Relaxed crystal structures

FeSiO3 (C2/c), relaxed in r2SCAN+U:
{"group": "C2/c", "cell": {"a": 9.73, "b": 9.161, "c": 5.285, "beta": 108.64}, "sites": [["Fe", "4e", 0, 0.0966, 0.25], ["Fe", "4e", 0, 0.7452, 0.25], ["Si", "8f", 0.1994, 0.4145, 0.2379], ["O", "8f", 0.1206, 0.2614, 0.1305], ["O", "8f", 0.1246, 0.0865, 0.6598], ["O", "8f", 0.145, 0.4716, 0.484]]}

MgFeSiO4 (Imma), relaxed in r2SCAN+U:
{"group": "Imma", "cell": {"a": 5.846, "b": 5.697, "c": 8.172}, "sites": [["Fe", "4a", 0, 0, 0], ["Mg", "4c", 0.25, 0.25, 0.25], ["Si", "4e", 0, 0.25, 0.6258], ["O", "8h", 0, 0.0111, 0.7418], ["O", "8i", 0.2301, 0.25, 0.5077]]}

MnFeSiO4 (Imma), relaxed in r2SCAN+U:
{"group": "Imma", "cell": {"a": 5.861, "b": 5.884, "c": 8.321}, "sites": [["Fe", "4a", 0, 0, 0], ["Mn", "4c", 0.25, 0.25, 0.25], ["Si", "4e", 0, 0.25, 0.6281], ["O", "8h", 0, 0.0214, 0.7431], ["O", "8i", 0.2312, 0.25, 0.5133]]}

ZnFeSiO4 (Imma), relaxed in r2SCAN+U:
{"group": "Imma", "cell": {"a": 5.847, "b": 5.739, "c": 8.216}, "sites": [["Fe", "4a", 0, 0, 0], ["Zn", "4c", 0.25, 0.25, 0.25], ["Si", "4e", 0, 0.25, 0.6254], ["O", "8h", 0, 0.0139, 0.7422], ["O", "8i", 0.2311, 0.25, 0.5101]]}

CaFeSiO4 (Imma), relaxed in r2SCAN+U:
{"group": "Imma", "cell": {"a": 6.044, "b": 6.07, "c": 8.412}, "sites": [["Fe", "4a", 0, 0, 0], ["Ca", "4c", 0.25, 0.25, 0.25], ["Si", "4e", 0, 0.25, 0.6352], ["O", "8h", 0, 0.0297, 0.7499], ["O", "8i", 0.2267, 0.25, 0.5218]]}

K2FeSiO4 (I-4), relaxed in r2SCAN+U:
{"group": "I-4", "cell": {"a": 5.479, "c": 8.028}, "sites": [["Si", "2a", 0, 0, 0], ["Fe", "2c", 0, 0.5, 0.25], ["K", "2b", 0, 0, 0.5], ["K", "2d", 0, 0.5, 0.75], ["O", "8g", 0.1178, 0.2206, 0.112]]}

K2ZnSiO4 (I-4), relaxed in r2SCAN+U:
{"group": "I-4", "cell": {"a": 5.567, "c": 7.43}, "sites": [["Si", "2a", 0, 0, 0], ["Zn", "2c", 0, 0.5, 0.25], ["K", "2b", 0, 0, 0.5], ["K", "2d", 0, 0.5, 0.75], ["O", "8g", 0.1149, 0.218, 0.1206]]}

LaFeSiO5 (C2/c), relaxed in r2SCAN+U:
{"group": "C2/c", "cell": {"a": 6.683, "b": 9.036, "c": 6.919, "beta": 110.91}, "sites": [["La", "4e", 0, 0.6665, 0.25], ["Fe", "4a", 0, 0, 0], ["Si", "4e", 0, 0.3171, 0.25], ["O", "4e", 0, 0.9249, 0.25], ["O", "8f", 0.6708, 0.0737, 0.9193], ["O", "8f", 0.8917, 0.2133, 0.3802]]}

MgFeSiO4 (Imm2), relaxed in PBEsol:
{"group": "Imm2", "cell": {"a": 5.571, "b": 5.937, "c": 8.119}, "sites": [["Mg", "4d", 0, 0.2483, 0], ["Fe", "4c", 0.2811, 0, 0.2437], ["Si", "2a", 0, 0, 0.6141], ["Si", "2b", 0, 0.5, 0.3673], ["O", "4c", 0.2438, 0, 0.4974], ["O", "4c", 0.2605, 0, 0.9923], ["O", "4d", 0, 0.2213, 0.7381], ["O", "4d", 0, 0.2671, 0.2537]]}
